Relaxed surfaces of Sm3Ca2Pt3 (P63/mcm)

Miller indices refer to the conventional cell with roughly a = 8.5 Å, c = 6.5 Å. A slab's termination, or an adsorbate's site, needn't be the most stable one. Unless it was free, the lattice is the bulk crystal's, which may come from another functional.

A (0001) slab (16 Ca, 24 Pt and 24 Sm atoms), relaxed in r2SCAN:
64
Lattice="8.5851 0 0 0 14.8698 0 0 0 27.8534" pbc="T T F"
Ca 0.185 10.035 7.534
Ca 4.477 12.27 7.534
Sm 7.392 1.938 9.313
Sm 3.099 5.497 9.313
Pt 6.068 10.363 9.258
Pt 1.776 11.942 9.258
Sm 6.591 7.545 9.452
Pt 1.075 7.623 9.501
Pt 5.367 14.682 9.501
Sm 2.299 14.76 9.452
Sm 3.271 9.422 9.582
Sm 7.563 12.883 9.582
Pt 1.542 2.716 9.662
Pt 5.835 4.719 9.662
Ca 4.271 2.436 10.465
Ca 8.563 4.999 10.465
Ca 0.063 9.967 10.866
Ca 4.355 12.338 10.866
Pt 6.887 2.847 12.163
Pt 2.594 4.588 12.163
Pt 7.601 7.488 12.328
Pt 3.309 14.817 12.328
Sm 1.055 1.877 12.357
Sm 5.348 5.558 12.357
Sm 2.047 7.437 12.41
Sm 6.34 14.868 12.41
Sm 5.49 9.411 12.536
Pt 2.721 10.291 12.505
Pt 7.014 12.014 12.505
Sm 1.198 12.894 12.536
Ca 4.252 2.481 13.737
Ca 8.544 4.954 13.737
Ca 0.041 9.916 14.116
Ca 4.334 12.388 14.116
Sm 7.387 1.976 15.317
Pt 1.572 2.856 15.349
Pt 5.864 4.579 15.349
Sm 3.095 5.459 15.317
Sm 2.245 0.002 15.443
Sm 6.538 7.433 15.443
Pt 5.277 0.053 15.525
Pt 0.984 7.382 15.525
Sm 3.237 9.312 15.496
Sm 7.53 12.993 15.496
Pt 5.991 10.282 15.69
Pt 1.698 12.022 15.69
Ca 4.23 2.532 16.987
Ca 8.522 4.903 16.987
Ca 0.022 9.871 17.388
Ca 4.314 12.434 17.388
Pt 2.75 10.151 18.191
Pt 7.043 12.154 18.191
Sm 1.022 1.987 18.271
Sm 5.314 5.448 18.271
Sm 6.286 0.11 18.402
Pt 3.218 0.188 18.352
Pt 7.51 7.247 18.352
Sm 1.994 7.325 18.402
Sm 5.486 9.373 18.541
Sm 1.193 12.932 18.541
Pt 6.809 2.928 18.595
Pt 2.517 4.507 18.595
Ca 4.108 2.6 20.319
Ca 8.4 4.835 20.319

A (0001) slab (8 Ca, 12 Pt and 12 Sm atoms), relaxed in r2SCAN with the first 16 atoms held:
32
Lattice="8.5851 0 0 -4.2925 7.4349 0 0 0 26.3043" pbc="T T F"
Sm 2.181 0 10.828
Pt 5.267 0 10.828
Sm -1.091 1.889 10.828
Pt 1.659 2.873 10.828
Pt -2.634 4.562 10.828
Sm 3.202 5.546 10.828
Ca 4.293 2.478 12.378
Ca 0 4.957 12.378
Pt 3.318 0 13.927
Sm 6.404 0 13.927
Sm 1.091 1.889 13.927
Pt -1.659 2.873 13.927
Pt 2.634 4.562 13.927
Sm -3.202 5.546 13.927
Ca 4.293 2.478 15.476
Ca 0 4.957 15.476
Sm 6.235 0 7.799
Sm 1.175 2.035 7.799
Sm -3.118 5.4 7.799
Pt 3.146 0 8.128
Pt -1.573 2.725 8.128
Pt 2.719 4.71 8.128
Ca 4.293 2.478 9.116
Ca 0 4.957 9.116
Sm 2.261 0 16.835
Sm -1.13 1.958 16.835
Sm 3.162 5.477 16.835
Pt 5.24 0 17.017
Pt 1.673 2.897 17.017
Pt -2.62 4.538 17.017
Ca 4.293 2.478 18.789
Ca 0 4.957 18.789

A (11-22) slab (20 Ca, 30 Pt and 30 Sm atoms), relaxed in r2SCAN:
80
Lattice="10.5879 0 0 0 14.8698 0 0 0 26.8803" pbc="T T F"
Ca 9.029 2.83 7.687
Ca 9.029 12.04 7.687
Ca 3.735 5.078 7.95
Ca 3.735 9.792 7.95
Sm 2.061 1.889 8.099
Sm 2.061 12.98 8.099
Pt 7.98 0 8.392
Pt 6.76 4.578 8.511
Sm 0.908 7.435 8.526
Pt 6.76 10.291 8.511
Sm 6.555 7.435 8.595
Pt 0.139 0 8.896
Pt 0.836 4.478 8.871
Pt 0.836 10.391 8.871
Sm 5.846 1.917 9.196
Sm 5.846 12.953 9.196
Pt 3.594 7.435 9.741
Sm 9.007 5.417 10.318
Sm 9.007 9.453 10.318
Pt 3.244 2.831 10.518
Pt 3.244 12.039 10.518
Ca 0.079 2.382 10.789
Ca 0.079 12.488 10.789
Ca 5.323 5.069 10.882
Ca 5.323 9.8 10.882
Sm 2.85 0 11.09
Sm 8.246 0 11.101
Pt 7.728 2.883 11.306
Pt 7.728 11.987 11.306
Sm 1.98 5.532 11.465
Pt 7.192 7.435 11.55
Sm 1.98 9.338 11.465
Sm 5.465 1.969 12.849
Sm 5.465 12.901 12.849
Pt 0.311 0 12.854
Pt 10.287 4.6 13.129
Pt 10.287 10.27 13.129
Sm 9.876 7.435 13.306
Ca 1.96 2.58 13.44
Ca 7.253 5.002 13.44
Ca 7.253 9.868 13.44
Ca 1.96 12.289 13.44
Sm 4.631 7.435 13.575
Pt 4.22 4.6 13.752
Pt 4.22 10.27 13.752
Pt 3.608 0 14.026
Sm 9.042 1.969 14.031
Sm 9.042 12.901 14.031
Pt 7.315 7.435 15.331
Sm 1.939 5.532 15.415
Sm 1.939 9.338 15.415
Pt 6.779 2.883 15.575
Pt 6.779 11.987 15.575
Sm 1.069 0 15.791
Sm 6.26 0 15.779
Ca 9.184 5.069 15.998
Ca 9.184 9.8 15.998
Ca 3.84 2.382 16.091
Ca 3.84 12.488 16.091
Pt 0.675 2.831 16.363
Pt 0.675 12.039 16.363
Sm 5.5 5.417 16.562
Sm 5.5 9.453 16.562
Pt 0.325 7.435 17.139
Sm 8.661 1.917 17.684
Sm 8.661 12.953 17.684
Pt 3.78 0 17.985
Pt 3.083 4.478 18.01
Pt 3.083 10.391 18.01
Sm 7.952 7.435 18.285
Pt 7.747 4.578 18.37
Sm 3.011 7.435 18.354
Pt 7.747 10.291 18.37
Pt 6.527 0 18.488
Sm 1.858 1.889 18.782
Sm 1.858 12.98 18.782
Ca 0.184 5.078 18.931
Ca 0.184 9.792 18.931
Ca 5.478 2.83 19.194
Ca 5.478 12.04 19.194

A (10-11) slab (12 Ca, 18 Pt and 18 Sm atoms), relaxed in r2SCAN with the first 18 atoms held:
48
Lattice="8.5851 0 0 4.2925 9.6787 0 0 0 29.5966" pbc="T T F"
Pt 6.926 4.736 12.346
Ca 8.585 2.144 12.49
Pt 5.267 8.927 12.887
Sm 10.766 8.927 12.887
Ca 4.293 6.031 13.284
Pt 2.634 3.439 13.427
Sm 5.383 2.683 14.057
Sm 7.494 7.476 14.096
Pt 10.244 6.72 14.726
Ca 8.585 4.127 14.87
Sm 2.111 1.232 15.267
Pt 7.61 1.232 15.267
Ca 4.293 8.015 15.664
Pt 5.951 5.423 15.807
Sm 3.202 4.666 16.438
Sm 9.676 9.459 16.476
Pt 6.926 8.703 17.106
Ca 8.585 6.111 17.25
Ca 6.903 7.066 7.159
Ca 4.119 2.071 8.154
Pt 5.314 5.009 8.439
Sm 2.547 5.481 8.489
Pt 6.995 9.312 8.983
Ca 8.57 0.204 9.459
Sm 7.549 3.752 9.505
Sm 9.556 8.534 9.587
Pt 1.717 3.107 9.991
Sm 6.216 7.055 10.58
Pt 3.262 7.178 10.69
Pt 5.997 1.39 10.803
Ca 4.38 3.899 10.916
Sm 3.133 0.783 11.671
Sm 9.725 5.517 11.839
Pt 9.575 3.21 17.544
Sm 6.504 3.156 17.622
Ca 8.531 0.398 18.09
Pt 11.177 7.412 18.402
Sm 3.21 1.585 18.663
Sm 5.4 6.619 18.734
Pt 6.007 0.967 19.564
Pt 7.554 4.947 19.775
Sm 10.579 4.857 19.848
Ca 8.349 8.133 20.208
Pt 5.765 9.508 20.376
Ca 8.507 2.31 20.895
Sm 5.237 3.489 20.938
Sm 11.873 8.471 20.953
Pt 2.709 2.345 21.227
